Relaxed structures from a DFT study of P on Cu's site at the 1/2⟨110⟩ edge dislocation in Cu (Fm-3m)

They can include metastable forms and reference structures, such as a clean host or a free molecule. Learned potentials proposed many of the starting structures, and made any amorphous part.

The defect in the dipole's cell (Cu743P), relaxed in PBEsol with the first 504 atoms held:
744
Lattice="39.2928 0 0 0.0652 24.6673 2.1821 0 0 8.7284" pbc="T T T"
Cu 5.089 1.185 0.643
Cu 7.713 1.241 0.63
Cu 12.999 1.242 0.629
Cu 15.63 1.194 0.639
Cu 10.354 1.254 0.627
Cu 18.799 7.198 0.646
Cu 31.32 0.75 0.717
Cu 33.928 0.782 0.716
Cu 36.534 0.855 0.705
Cu 39.145 0.963 0.687
Cu 2.47 1.083 0.664
Cu 18.251 1.096 0.66
Cu 4.413 7.314 0.707
Cu 16.393 7.328 0.745
Cu 6.801 7.376 0.841
Cu 14.007 7.36 0.882
Cu 9.194 7.347 0.952
Cu 11.606 7.337 0.968
Cu 11.69 3.262 1.247
Cu 1.09 3.043 1.344
Cu 19.637 3.057 1.338
Cu 3.714 3.163 1.313
Cu 6.355 3.248 1.277
Cu 14.358 3.248 1.267
Cu 17.007 3.177 1.303
Cu 9.016 3.266 1.251
Cu 32.524 8.962 1.328
Cu 35.009 8.998 1.342
Cu 27.433 2.8 1.384
Cu 30.016 2.782 1.385
Cu 32.599 2.797 1.386
Cu 35.184 2.846 1.381
Cu 22.25 2.94 1.364
Cu 24.846 2.852 1.379
Cu 37.776 2.931 1.367
Cu 37.483 9.075 1.36
Cu 0.648 9.191 1.385
Cu 3.089 9.328 1.43
Cu 17.708 9.346 1.448
Cu 37.361 15.303 1.44
Cu 5.526 9.432 1.498
Cu 15.269 9.433 1.52
Cu 0.508 15.44 1.487
Cu 2.964 15.559 1.514
Cu 5.437 15.64 1.531
Cu 7.921 15.679 1.546
Cu 12.893 15.679 1.548
Cu 10.399 9.442 1.607
Cu 12.832 9.444 1.587
Cu 7.966 9.455 1.571
Cu 10.407 15.689 1.554
Cu 10.356 5.27 1.825
Cu 13.034 5.269 1.841
Cu 4.961 5.233 1.935
Cu 15.742 5.24 1.909
Cu 7.671 5.276 1.856
Cu 21.044 5.02 2.031
Cu 38.989 5.01 2.039
Cu 2.3 5.124 2.001
Cu 18.425 5.138 1.986
Cu 28.745 4.833 2.072
Cu 31.298 4.831 2.073
Cu 23.625 4.925 2.056
Cu 26.189 4.862 2.068
Cu 33.853 4.858 2.071
Cu 36.414 4.918 2.061
Cu 33.744 11.046 2.075
Cu 36.209 11.102 2.103
Cu 38.665 11.208 2.132
Cu 1.818 11.341 2.164
Cu 4.266 11.46 2.203
Cu 6.72 11.522 2.248
Cu 16.533 11.468 2.212
Cu 36.041 17.319 2.158
Cu 38.456 17.451 2.243
Cu 35.344 23.451 2.234
Cu 37.963 23.549 2.213
Cu 1.288 23.669 2.191
Cu 3.9 23.779 2.171
Cu 16.947 23.789 2.17
Cu 6.506 23.856 2.16
Cu 9.114 23.892 2.158
Cu 11.727 23.894 2.159
Cu 14.338 23.862 2.16
Cu 9.175 11.532 2.286
Cu 11.625 11.528 2.291
Cu 14.078 11.518 2.26
Cu 1.626 17.575 2.27
Cu 4.123 17.67 2.273
Cu 6.636 17.729 2.274
Cu 14.188 17.732 2.275
Cu 9.154 17.755 2.276
Cu 11.671 17.755 2.277
Cu 3.779 1.138 2.835
Cu 6.399 1.22 2.817
Cu 14.316 1.224 2.814
Cu 16.941 1.15 2.831
Cu 9.031 1.251 2.81
Cu 11.678 1.251 2.809
Cu 24.998 6.94 2.784
Cu 27.512 6.899 2.781
Cu 30.03 6.886 2.78
Cu 32.547 6.896 2.782
Cu 35.064 6.934 2.784
Cu 22.495 7.017 2.787
Cu 37.572 7.008 2.784
Cu 0.765 7.115 2.794
Cu 20.02 7.13 2.805
Cu 3.209 7.248 2.841
Cu 34.956 13.138 2.828
Cu 32.625 0.761 2.899
Cu 35.231 0.814 2.894
Cu 37.838 0.906 2.879
Cu 1.16 1.023 2.858
Cu 19.562 1.036 2.854
Cu 17.591 7.269 2.869
Cu 37.408 13.226 2.871
Cu 0.561 13.357 2.907
Cu 3.01 13.484 2.937
Cu 5.608 7.36 2.953
Cu 15.2 7.36 2.996
Cu 5.47 13.57 2.965
Cu 7.936 13.607 2.993
Cu 10.403 13.612 3.007
Cu 12.869 13.604 2.997
Cu 15.334 13.572 2.97
Cu 0.148 19.567 3.039
Cu 2.738 19.674 3.008
Cu 5.306 19.753 2.991
Cu 7.864 19.8 2.985
Cu 10.417 19.815 2.985
Cu 12.971 19.803 2.987
Cu 12.81 7.347 3.118
Cu 7.995 7.365 3.088
Cu 36.807 19.45 3.092
Cu 10.399 7.336 3.155
Cu 7.683 3.263 3.444
Cu 10.353 3.264 3.428
Cu 13.026 3.259 3.437
Cu 20.946 2.996 3.534
Cu 39.077 2.984 3.539
Cu 2.4 3.104 3.512
Cu 18.324 3.12 3.504
Cu 5.032 3.214 3.477
Cu 15.685 3.222 3.467
Cu 31.281 8.956 3.506
Cu 33.767 8.975 3.517
Cu 36.248 9.031 3.533
Cu 26.14 2.821 3.565
Cu 28.725 2.787 3.567
Cu 31.308 2.786 3.568
Cu 33.891 2.817 3.567
Cu 23.549 2.892 3.555
Cu 36.479 2.884 3.558
Cu 38.715 9.129 3.553
Cu 1.87 9.259 3.587
Cu 18.926 9.278 3.602
Cu 4.307 9.389 3.643
Cu 36.143 15.245 3.589
Cu 38.58 15.371 3.648
Cu 14.05 9.445 3.74
Cu 16.489 9.4 3.664
Cu 6.747 9.452 3.719
Cu 1.733 15.503 3.684
Cu 4.199 15.605 3.705
Cu 6.678 15.664 3.721
Cu 9.164 15.687 3.733
Cu 11.65 15.686 3.735
Cu 14.135 15.665 3.723
Cu 38.032 21.527 3.731
Cu 1.356 21.648 3.703
Cu 3.956 21.751 3.683
Cu 6.545 21.821 3.673
Cu 14.296 21.827 3.674
Cu 9.128 21.856 3.671
Cu 11.711 21.858 3.672
Cu 9.183 9.448 3.778
Cu 11.615 9.441 3.786
Cu 35.399 21.422 3.766
Cu 9.018 5.274 4.016
Cu 11.693 5.269 4.009
Cu 17.093 5.196 4.133
Cu 6.315 5.265 4.074
Cu 14.385 5.262 4.051
Cu 24.909 4.889 4.246
Cu 35.132 4.884 4.25
Cu 22.338 4.968 4.228
Cu 37.699 4.961 4.234
Cu 0.993 5.065 4.204
Cu 19.741 5.077 4.194
Cu 3.622 5.183 4.154
Cu 27.468 4.844 4.253
Cu 30.021 4.828 4.255
Cu 32.575 4.841 4.255
Cu 34.978 11.068 4.271
Cu 37.438 11.149 4.3
Cu 0.595 11.273 4.329
Cu 5.203 23.822 4.347
Cu 15.642 23.831 4.346
Cu 7.809 23.879 4.34
Cu 10.42 23.897 4.341
Cu 13.033 23.882 4.341
Cu 3.041 11.406 4.365
Cu 5.492 11.499 4.407
Cu 15.305 11.501 4.418
Cu 37.243 17.382 4.391
Cu 0.389 17.517 4.444
Cu 34.033 23.419 4.424
Cu 36.653 23.495 4.406
Cu 39.272 23.609 4.384
Cu 2.595 23.727 4.363
Cu 7.948 11.531 4.452
Cu 10.4 11.53 4.475
Cu 12.851 11.526 4.461
Cu 2.872 17.626 4.455
Cu 5.379 17.704 4.455
Cu 7.895 17.745 4.457
Cu 12.93 17.747 4.459
Cu 10.413 17.758 4.459
Cu 2.47 1.083 5.029
Cu 18.251 1.096 5.024
Cu 5.089 1.185 5.007
Cu 7.713 1.241 4.994
Cu 12.999 1.242 4.993
Cu 15.63 1.194 5.003
Cu 10.354 1.254 4.991
Cu 26.254 6.915 4.964
Cu 28.771 6.889 4.962
Cu 31.288 6.888 4.963
Cu 33.806 6.911 4.966
Cu 23.744 6.974 4.967
Cu 36.32 6.966 4.966
Cu 21.253 7.069 4.975
Cu 38.819 7.058 4.969
Cu 1.993 7.179 4.992
Cu 18.799 7.198 5.011
Cu 36.183 13.174 5.033
Cu 31.32 0.75 5.081
Cu 33.928 0.782 5.08
Cu 36.534 0.855 5.07
Cu 39.145 0.963 5.051
Cu 4.413 7.314 5.071
Cu 16.393 7.328 5.109
Cu 38.631 13.289 5.072
Cu 1.784 13.423 5.105
Cu 4.239 13.533 5.133
Cu 6.801 7.376 5.206
Cu 14.007 7.36 5.246
Cu 6.703 13.594 5.162
Cu 9.17 13.612 5.185
Cu 11.636 13.61 5.187
Cu 14.101 13.593 5.167
Cu 38.132 19.508 5.243
Cu 1.447 19.623 5.204
Cu 4.023 19.717 5.18
Cu 6.586 19.781 5.169
Cu 9.141 19.811 5.166
Cu 11.694 19.812 5.167
Cu 14.249 19.785 5.171
Cu 9.194 7.347 5.316
Cu 11.606 7.337 5.332
Cu 35.464 19.403 5.313
Cu 6.355 3.248 5.641
Cu 14.358 3.248 5.632
Cu 9.016 3.266 5.615
Cu 11.69 3.262 5.612
Cu 27.433 2.8 5.749
Cu 35.184 2.846 5.746
Cu 22.25 2.94 5.728
Cu 24.846 2.852 5.743
Cu 37.776 2.931 5.731
Cu 1.09 3.043 5.708
Cu 19.637 3.057 5.702
Cu 3.714 3.163 5.677
Cu 17.007 3.177 5.668
Cu 32.524 8.962 5.692
Cu 35.009 8.998 5.707
Cu 37.483 9.075 5.724
Cu 30.016 2.782 5.75
Cu 32.599 2.797 5.75
Cu 0.648 9.191 5.75
Cu 3.089 9.328 5.794
Cu 17.708 9.346 5.812
Cu 37.361 15.303 5.804
Cu 5.526 9.432 5.862
Cu 15.269 9.433 5.884
Cu 7.966 9.455 5.936
Cu 0.508 15.44 5.851
Cu 2.964 15.559 5.878
Cu 5.437 15.64 5.896
Cu 7.921 15.679 5.91
Cu 10.407 15.689 5.918
Cu 12.893 15.679 5.912
Cu 36.717 21.469 5.93
Cu 39.343 21.589 5.898
Cu 2.658 21.703 5.874
Cu 5.251 21.791 5.859
Cu 7.837 21.843 5.854
Cu 13.003 21.847 5.855
Cu 15.589 21.798 5.86
Cu 10.42 21.861 5.854
Cu 10.399 9.442 5.971
Cu 12.832 9.444 5.951
Cu 7.671 5.276 6.22
Cu 10.356 5.27 6.189
Cu 13.034 5.268 6.205
Cu 18.425 5.138 6.35
Cu 4.961 5.233 6.299
Cu 15.742 5.24 6.273
Cu 28.745 4.833 6.436
Cu 31.298 4.831 6.437
Cu 23.625 4.925 6.421
Cu 26.189 4.862 6.432
Cu 33.853 4.858 6.435
Cu 36.414 4.918 6.425
Cu 21.044 5.02 6.395
Cu 38.989 5.01 6.403
Cu 2.3 5.124 6.365
Cu 33.744 11.046 6.439
Cu 36.209 11.102 6.468
Cu 38.665 11.208 6.496
Cu 1.818 11.341 6.528
Cu 36.041 17.319 6.522
Cu 3.9 23.779 6.536
Cu 16.947 23.789 6.534
Cu 6.506 23.856 6.524
Cu 9.114 23.892 6.523
Cu 11.727 23.894 6.523
Cu 14.338 23.862 6.525
Cu 4.266 11.46 6.567
Cu 6.72 11.522 6.612
Cu 9.175 11.532 6.65
Cu 14.078 11.518 6.624
Cu 16.533 11.468 6.577
Cu 38.456 17.451 6.607
Cu 1.626 17.575 6.634
Cu 4.123 17.67 6.637
Cu 6.636 17.729 6.638
Cu 14.188 17.732 6.639
Cu 9.154 17.755 6.641
Cu 11.671 17.755 6.642
Cu 35.344 23.451 6.598
Cu 37.963 23.549 6.577
Cu 1.288 23.669 6.555
Cu 11.625 11.528 6.655
Cu 24.998 6.94 7.148
Cu 27.512 6.899 7.145
Cu 30.03 6.886 7.144
Cu 32.547 6.896 7.146
Cu 35.064 6.934 7.148
Cu 37.572 7.008 7.148
Cu 37.838 0.906 7.243
Cu 1.16 1.023 7.222
Cu 19.562 1.036 7.218
Cu 3.779 1.138 7.199
Cu 6.399 1.22 7.181
Cu 14.316 1.224 7.178
Cu 16.941 1.15 7.195
Cu 9.031 1.251 7.173
Cu 11.678 1.251 7.173
Cu 22.495 7.017 7.151
Cu 0.765 7.115 7.157
Cu 20.02 7.13 7.168
Cu 3.209 7.248 7.204
Cu 17.591 7.269 7.233
Cu 34.956 13.138 7.192
Cu 37.408 13.226 7.235
Cu 32.625 0.761 7.263
Cu 35.231 0.814 7.258
Cu 5.608 7.36 7.316
Cu 0.561 13.357 7.271
Cu 3.01 13.484 7.302
Cu 5.47 13.57 7.33
Cu 15.334 13.572 7.334
Cu 7.864 19.8 7.349
Cu 10.417 19.815 7.349
Cu 15.2 7.36 7.36
Cu 7.936 13.607 7.357
Cu 10.403 13.612 7.371
Cu 12.869 13.604 7.362
Cu 0.148 19.567 7.403
Cu 2.738 19.674 7.372
Cu 5.306 19.753 7.355
Cu 12.971 19.803 7.351
Cu 10.399 7.336 7.519
Cu 12.809 7.347 7.482
Cu 7.995 7.365 7.452
Cu 36.807 19.45 7.456
Cu 5.032 3.214 7.841
Cu 15.685 3.222 7.83
Cu 7.683 3.263 7.808
Cu 10.353 3.264 7.792
Cu 13.026 3.259 7.801
Cu 26.14 2.821 7.929
Cu 28.725 2.787 7.931
Cu 31.308 2.786 7.932
Cu 33.891 2.817 7.931
Cu 23.549 2.892 7.919
Cu 36.479 2.884 7.921
Cu 20.946 2.996 7.898
Cu 39.077 2.984 7.902
Cu 2.4 3.104 7.875
Cu 18.324 3.12 7.868
Cu 31.281 8.956 7.869
Cu 33.767 8.975 7.881
Cu 36.248 9.031 7.896
Cu 38.715 9.129 7.917
Cu 1.87 9.259 7.951
Cu 18.926 9.278 7.965
Cu 4.307 9.389 8.007
Cu 16.489 9.4 8.028
Cu 36.143 15.245 7.954
Cu 38.58 15.371 8.013
Cu 1.733 15.503 8.049
Cu 3.956 21.751 8.048
Cu 6.545 21.821 8.037
Cu 14.296 21.827 8.038
Cu 9.128 21.856 8.036
Cu 11.711 21.858 8.036
Cu 9.183 9.448 8.142
Cu 14.05 9.445 8.104
Cu 6.747 9.452 8.083
Cu 4.199 15.605 8.07
Cu 6.678 15.664 8.086
Cu 9.164 15.687 8.098
Cu 11.65 15.686 8.099
Cu 14.135 15.665 8.088
Cu 35.399 21.422 8.13
Cu 38.032 21.527 8.095
Cu 1.356 21.648 8.067
Cu 11.615 9.441 8.15
Cu 6.315 5.265 8.438
Cu 9.018 5.274 8.38
Cu 11.693 5.269 8.373
Cu 14.385 5.262 8.414
Cu 3.622 5.183 8.518
Cu 17.093 5.196 8.497
Cu 27.468 4.844 8.616
Cu 30.021 4.828 8.618
Cu 32.575 4.841 8.619
Cu 24.909 4.889 8.609
Cu 35.132 4.884 8.613
Cu 22.338 4.968 8.592
Cu 37.699 4.961 8.597
Cu 0.993 5.065 8.568
Cu 19.741 5.077 8.558
Cu 34.978 11.068 8.635
Cu 37.438 11.149 8.663
Cu 0.595 11.273 8.693
Cu 3.041 11.406 8.729
Cu 39.272 23.609 8.749
Cu 2.595 23.727 8.727
Cu 5.203 23.822 8.711
Cu 15.642 23.831 8.711
Cu 7.809 23.879 8.705
Cu 10.42 23.897 8.706
Cu 13.033 23.882 8.706
Cu 5.492 11.499 8.771
Cu 7.948 11.531 8.816
Cu 10.4 11.53 8.839
Cu 12.851 11.526 8.825
Cu 15.305 11.501 8.782
Cu 37.243 17.382 8.756
Cu 0.389 17.517 8.809
Cu 2.872 17.626 8.82
Cu 5.379 17.704 8.82
Cu 7.895 17.745 8.822
Cu 12.93 17.747 8.823
Cu 10.413 17.758 8.824
Cu 34.033 23.419 8.789
Cu 36.653 23.495 8.771
Cu 26.254 6.915 9.328
Cu 28.771 6.889 9.326
Cu 31.288 6.888 9.327
Cu 33.806 6.911 9.329
Cu 23.744 6.974 9.331
Cu 36.32 6.966 9.33
Cu 21.253 7.069 9.338
Cu 38.819 7.058 9.332
Cu 1.993 7.179 9.356
Cu 36.183 13.174 9.398
Cu 38.631 13.289 9.437
Cu 1.784 13.423 9.47
Cu 4.239 13.533 9.498
Cu 6.703 13.594 9.527
Cu 9.17 13.612 9.549
Cu 14.101 13.593 9.532
Cu 4.023 19.717 9.545
Cu 6.586 19.781 9.534
Cu 9.141 19.811 9.531
Cu 11.694 19.812 9.532
Cu 14.249 19.785 9.536
Cu 11.636 13.61 9.552
Cu 38.132 19.508 9.608
Cu 1.447 19.623 9.568
Cu 35.464 19.403 9.677
Cu 2.658 21.703 10.239
Cu 5.251 21.791 10.224
Cu 7.837 21.843 10.218
Cu 13.003 21.847 10.22
Cu 15.589 21.798 10.224
Cu 10.42 21.861 10.219
Cu 36.717 21.469 10.295
Cu 39.343 21.589 10.263
Cu 26.094 0.785 0.715
Cu 28.702 0.751 0.714
Cu 23.488 0.862 0.702
Cu 20.876 0.972 0.682
Cu 25.071 9.004 1.346
Cu 27.552 8.966 1.328
Cu 30.037 8.955 1.321
Cu 22.6 9.084 1.367
Cu 20.146 9.207 1.397
Cu 25.176 15.208 1.365
Cu 34.923 15.207 1.369
Cu 22.72 15.292 1.445
Cu 20.294 15.451 1.483
Cu 15.375 15.644 1.532
Cu 17.844 15.569 1.511
Cu 28.836 17.312 1.902
Cu 31.253 17.299 1.918
Cu 26.418 17.3 1.96
Cu 33.652 17.267 2.023
Cu 28.811 11.035 2.053
Cu 31.277 11.031 2.053
Cu 23.883 11.11 2.106
Cu 26.345 11.054 2.074
Cu 21.428 11.216 2.137
Cu 18.982 11.357 2.171
Cu 24.037 17.303 2.17
Cu 21.647 17.46 2.243
Cu 27.425 23.401 2.243
Cu 32.721 23.401 2.247
Cu 24.804 23.451 2.231
Cu 22.189 23.551 2.207
Cu 19.562 23.682 2.189
Cu 19.191 17.587 2.269
Cu 16.698 17.678 2.273
Cu 30.081 23.398 2.25
Cu 25.142 13.147 2.825
Cu 27.598 13.118 2.781
Cu 30.049 13.114 2.762
Cu 32.5 13.112 2.783
Cu 30.013 0.748 2.898
Cu 24.792 0.818 2.893
Cu 27.399 0.763 2.898
Cu 22.182 0.916 2.876
Cu 22.687 13.225 2.874
Cu 20.244 13.37 2.905
Cu 17.794 13.494 2.938
Cu 20.686 19.58 3.042
Cu 18.097 19.685 3.01
Cu 15.528 19.761 2.993
Cu 23.339 19.454 3.092
Cu 26.059 19.389 3.195
Cu 28.755 19.381 3.239
Cu 31.418 19.37 3.224
Cu 34.111 19.374 3.171
Cu 23.833 9.039 3.537
Cu 26.31 8.981 3.518
Cu 28.794 8.957 3.505
Cu 26.4 15.205 3.496
Cu 28.838 15.203 3.455
Cu 31.268 15.197 3.455
Cu 33.703 15.189 3.513
Cu 21.37 9.14 3.562
Cu 23.954 15.242 3.583
Cu 21.518 15.38 3.649
Cu 19.076 15.516 3.68
Cu 16.613 15.612 3.705
Cu 22.111 21.535 3.723
Cu 19.486 21.661 3.702
Cu 16.885 21.761 3.684
Cu 24.748 21.427 3.765
Cu 27.409 21.389 3.8
Cu 30.085 21.386 3.814
Cu 32.75 21.38 3.8
Cu 27.635 17.304 4.095
Cu 30.05 17.308 4.08
Cu 32.457 17.281 4.144
Cu 27.579 11.038 4.243
Cu 30.044 11.03 4.232
Cu 32.511 11.035 4.244
Cu 25.25 17.288 4.244
Cu 25.113 11.075 4.272
Cu 22.653 11.153 4.305
Cu 20.205 11.288 4.335
Cu 34.845 17.278 4.276
Cu 17.758 11.42 4.373
Cu 22.865 17.389 4.399
Cu 20.427 17.527 4.443
Cu 26.115 23.419 4.425
Cu 28.754 23.397 4.428
Cu 31.403 23.394 4.432
Cu 23.494 23.504 4.403
Cu 20.874 23.62 4.379
Cu 18.253 23.74 4.361
Cu 17.948 17.637 4.456
Cu 15.444 17.709 4.456
Cu 28.824 13.114 4.947
Cu 20.873 0.975 5.048
Cu 26.371 13.123 4.979
Cu 31.274 13.111 4.95
Cu 33.728 13.119 4.987
Cu 23.913 13.175 5.031
Cu 26.096 0.785 5.079
Cu 28.704 0.75 5.079
Cu 23.489 0.863 5.068
Cu 21.466 13.3 5.071
Cu 19.02 13.437 5.104
Cu 16.565 13.54 5.136
Cu 21.996 19.521 5.236
Cu 19.387 19.636 5.205
Cu 16.811 19.727 5.182
Cu 24.677 19.412 5.319
Cu 27.408 19.377 5.404
Cu 30.086 19.376 5.413
Cu 32.76 19.367 5.387
Cu 27.62 15.195 5.648
Cu 30.054 15.202 5.629
Cu 25.071 9.005 5.709
Cu 27.552 8.966 5.693
Cu 30.036 8.955 5.686
Cu 22.6 9.084 5.732
Cu 25.18 15.2 5.708
Cu 32.484 15.19 5.662
Cu 34.924 15.206 5.734
Cu 20.147 9.208 5.762
Cu 22.742 15.311 5.8
Cu 20.301 15.452 5.849
Cu 15.375 15.644 5.896
Cu 17.848 15.569 5.875
Cu 23.422 21.484 5.922
Cu 20.794 21.603 5.894
Cu 18.183 21.715 5.874
Cu 26.072 21.384 5.971
Cu 28.745 21.385 5.99
Cu 31.418 21.38 5.992
Cu 34.077 21.392 5.967
Cu 26.456 17.273 6.321
Cu 28.842 17.308 6.261
Cu 31.255 17.298 6.284
Cu 28.809 11.038 6.417
Cu 31.276 11.032 6.418
Cu 26.345 11.056 6.44
Cu 33.651 17.268 6.389
Cu 23.883 11.111 6.473
Cu 21.43 11.223 6.502
Cu 18.982 11.358 6.535
Cu 24.08 17.336 6.527
Cu 21.659 17.464 6.605
Cu 19.197 17.586 6.635
Cu 16.7 17.678 6.639
Cu 27.43 23.399 6.608
Cu 30.077 23.392 6.613
Cu 32.72 23.401 6.612
Cu 24.806 23.452 6.599
Cu 22.183 23.561 6.575
Cu 19.561 23.683 6.552
Cu 27.594 13.127 7.145
Cu 30.047 13.117 7.126
Cu 32.5 13.112 7.147
Cu 22.184 0.913 7.24
Cu 22.691 13.241 7.236
Cu 25.142 13.15 7.191
Cu 30.011 0.746 7.261
Cu 24.792 0.818 7.256
Cu 27.398 0.763 7.262
Cu 20.244 13.371 7.27
Cu 17.794 13.495 7.302
Cu 23.282 19.49 7.435
Cu 20.683 19.582 7.402
Cu 18.096 19.685 7.374
Cu 15.529 19.76 7.357
Cu 34.111 19.376 7.535
Cu 26.043 19.345 7.559
Cu 28.754 19.377 7.591
Cu 31.416 19.371 7.588
Cu 28.83 15.211 7.815
Cu 31.263 15.199 7.821
Cu 23.834 9.039 7.902
Cu 26.311 8.981 7.882
Cu 28.794 8.959 7.869
Cu 21.371 9.143 7.926
Cu 26.396 15.206 7.87
Cu 33.701 15.19 7.877
Cu 23.96 15.256 7.95
Cu 21.524 15.384 8.01
Cu 19.078 15.516 8.046
Cu 16.885 21.761 8.048
Cu 16.614 15.612 8.067
Cu 24.746 21.409 8.127
Cu 22.098 21.547 8.098
Cu 19.485 21.661 8.067
Cu 27.398 21.372 8.16
Cu 30.082 21.383 8.176
Cu 32.749 21.38 8.163
Cu 30.027 17.312 8.444
Cu 27.598 17.317 8.476
Cu 32.446 17.281 8.508
Cu 27.578 11.042 8.608
Cu 30.044 11.033 8.595
Cu 32.511 11.036 8.608
Cu 25.114 11.073 8.637
P 25.25 17.265 8.604
Cu 34.841 17.278 8.639
Cu 22.655 11.159 8.668
Cu 20.204 11.286 8.699
Cu 17.758 11.42 8.737
Cu 20.869 23.623 8.747
Cu 18.252 23.74 8.725
Cu 22.902 17.401 8.751
Cu 20.45 17.529 8.807
Cu 17.958 17.636 8.819
Cu 15.447 17.709 8.821
Cu 26.114 23.418 8.785
Cu 28.748 23.391 8.791
Cu 31.401 23.394 8.795
Cu 23.498 23.498 8.767
Cu 26.37 13.128 9.347
Cu 28.824 13.117 9.312
Cu 31.273 13.113 9.314
Cu 33.728 13.119 9.351
Cu 23.914 13.182 9.395
Cu 21.463 13.294 9.434
Cu 19.019 13.437 9.468
Cu 16.565 13.54 9.5
Cu 16.811 19.726 9.546
Cu 21.995 19.518 9.611
Cu 19.388 19.635 9.569
Cu 24.696 19.354 9.672
Cu 32.76 19.367 9.75
Cu 27.455 19.405 9.785
Cu 30.087 19.378 9.78
Cu 27.63 15.194 10.027
Cu 30.053 15.205 9.994
Cu 32.485 15.19 10.025
Cu 18.183 21.715 10.238
Cu 26.065 21.382 10.325
Cu 34.077 21.392 10.331
Cu 23.438 21.454 10.283
Cu 20.793 21.599 10.263
Cu 28.758 21.401 10.361
Cu 31.419 21.382 10.355
